Relaxed point defects in Ni3O4 (Cmmm)

Each is one defect in a periodic cell, named by the atoms that it adds and removes. Nearby atoms may have rearranged, and its site needn't be the most stable one. Unless it was free, the lattice is the bulk crystal's, which may come from another functional.

One Ni vacancy (Ni35O48), relaxed in r2SCAN+U:
83
Lattice="0 8.1998 -5.6937 -8.9148 4.0999 2.8469 -17.8296 16.3995 11.3874" pbc="T T T"
O -1.246 8.208 -4.269
Ni -4.445 10.235 -4.268
O -5.942 10.06 -2.844
Ni -8.925 12.308 -2.835
O -1.747 4.103 -1.422
O -4.723 8.191 -1.425
Ni -4.466 10.24 -1.431
Ni -7.446 10.262 -1.423
O -7.734 12.256 -1.406
Ni -2.972 4.098 0.003
O -5.952 6.338 0.017
Ni -5.949 8.198 0.004
O -5.935 10.062 0
O -8.935 10.448 0.007
Ni -8.943 12.304 0
O -11.845 14.533 0.019
Ni -11.876 16.397 0
O -9.072 14.173 0.125
O -4.192 4.093 1.433
O -7.167 8.208 1.434
Ni -10.413 10.252 1.43
Ni -7.427 10.255 1.425
Ni -10.413 14.327 1.43
O -13.106 16.377 1.421
O -10.639 16.388 1.41
Ni -13.495 18.405 1.425
Ni -7.431 6.154 1.529
O -10.177 12.306 1.456
O -9.002 5.954 2.782
O -5.848 6.349 2.773
O -8.918 10.446 2.848
Ni -8.919 12.305 2.844
O -11.801 14.52 2.786
Ni -11.867 16.394 2.833
O -11.908 10.062 2.86
O -14.783 18.647 2.91
O -13.613 12.307 4.248
Ni -16.331 18.451 4.177
Ni -10.313 6.186 4.26
O -10.652 8.214 4.267
Ni -13.359 10.268 4.265
Ni -10.394 10.256 4.277
O -10.136 12.307 4.276
Ni -13.368 14.335 4.269
O -16.617 16.404 4.259
O -13.097 16.375 4.252
O -16.085 20.501 4.26
O -11.896 10.052 5.696
Ni -14.846 12.3 5.701
O -14.841 14.171 5.689
O -17.854 18.266 5.657
O -14.879 18.634 5.684
O -20.81 22.342 5.682
O -17.844 22.733 5.691
O -13.622 12.292 7.119
O -16.052 12.362 7.116
Ni -16.323 14.348 7.119
O -16.596 16.405 7.108
Ni -19.29 18.453 7.13
Ni -16.342 18.456 7.121
O -19.563 20.501 7.114
Ni -22.281 22.56 7.119
Ni -19.32 22.554 7.109
O -22.535 24.603 7.14
Ni -14.85 12.296 8.534
O -14.843 14.172 8.547
O -17.823 14.542 8.539
Ni -17.819 16.404 8.547
O -20.784 18.633 8.539
Ni -20.797 20.495 8.536
O -20.814 22.354 8.534
Ni -23.782 24.597 8.537
O -17.815 18.265 8.555
O -19.066 16.394 9.942
Ni -19.325 14.361 9.959
Ni -16.343 14.352 9.966
Ni -22.284 18.443 9.97
Ni -19.323 18.43 9.958
O -22.028 20.492 9.961
Ni -22.307 22.542 9.962
O -25.011 24.604 9.968
O -20.788 18.641 11.393
O -25.518 20.501 12.827
